Cubic HfTaCr4 from first principles

This crystal was modelled from HfNbCr4 (F-43m; itself a constructed crystal) by replacing Nb by Ta.

How was it computed?
We optimised the atoms and lattice with plane-wave r2SCAN in our DFT code, keeping the symmetry. For comparison we relaxed it with the hybrid HSE06 (our DFT code) and PBEsol (our DFT code).

Computing times, on virtual CPUs of a shared AMD EPYC server
Method | k-points | One run
r2SCAN (our DFT code) | 10×10×10 | 41 s on 1 CPU
r2SCAN (VASP) | 10×10×10 | not given
PBEsol (our DFT code) | 10×10×10 | 30 s on 1 CPU
TM (VASP) | 10×10×10 | not given
r2SCAN (our DFT code, second run) | 10×10×10 | 32 s on 1 CPU
HSE06 (our DFT code) | 10×10×10 | 43 s on 12 CPUs
RPA@r2SCAN (VASP) | n/a | not given
PBEsol+DMFT (w2dynamics) | 16×16×16 | not given
One run is the wall time to compute the 6-atom cell from scratch, at fixed geometry with those k-points, plus any analysis of its bands, orbitals and charges, which differs between methods. The RPA's time for a cell covers about twenty starts of its program, on the primitive cell and several k-meshes, which count as one run. DMFT's k-points and times are for primitive cells, which can have fewer atoms, and one run covers its bands and all the iterations of its loop.

The properties listed below are for a state with no moment on Cr. HSE06 tends to make a metal's bands too wide and its moments too large, so a GGA is often nearer to measurement. The density of states is a broadened average over interpolated bands, and can be 20% or more from the value at the Fermi level itself. The k-mesh alone can make changes of about 3% in the density of states, so its trend here is hardly resolved.

Where are the atoms?
The crystal is cubic (F-43m). Its primitive cell in POSCAR format:
HfTaCr4
1.0
0 3.4848 3.4848
3.4848 0 3.4848
3.4848 3.4848 0
Cr Ta Hf
4 1 1
Direct
0.3752 0.8743 0.3752
0.3752 0.3752 0.8743
0.3752 0.3752 0.3752
0.8743 0.3752 0.3752
0.75 0.75 0.75
0 0 0

What is known of its stability?
At 0 K, PBEsol finds no imaginary vibration at the zone centre. In r2SCAN it is unstable against its elements. The RPA's numerical error is about 5 meV per atom in a crystal with a clear gap and 15 in one without, or at times three times that, so it doesn't resolve smaller differences. Its formation energies count from magnetic elements whose own energies can be 0.1 to 0.2 eV per atom off. In RPA@r2SCAN (VASP), at the r2SCAN geometry, this crystal's formation energy from the elements is −0.141 eV/atom.

What does the calculation predict?
Property | r2SCAN | HSE06 | PBEsol
Formation energy (eV/atom) | 0.064 | 0.622 | −0.122
Volume per atom (Å³) | 14.11 | 13.93 | 13.86
Bulk modulus (GPa) | n/a | n/a | 234
Density of states within 0.4 eV of E_F (states/eV per atom) | 0.62 | 0.40 | 0.73
Shear modulus (GPa) | n/a | n/a | 90
Debye temperature from elasticity (K) | n/a | n/a | 391

It has no band gap in r2SCAN, and the states at the Fermi level are mainly Cr d. It has none in HSE06 either. Dynamical mean-field theory (PBEsol+DMFT in w2dynamics; U = 4.5 eV and J = 0.7 eV on Cr d) describes the paramagnet at 600 K. Such results depend on U and J. The paramagnet is a Fermi liquid. It has a mass enhancement of 1.2 and no large unscreened d moment.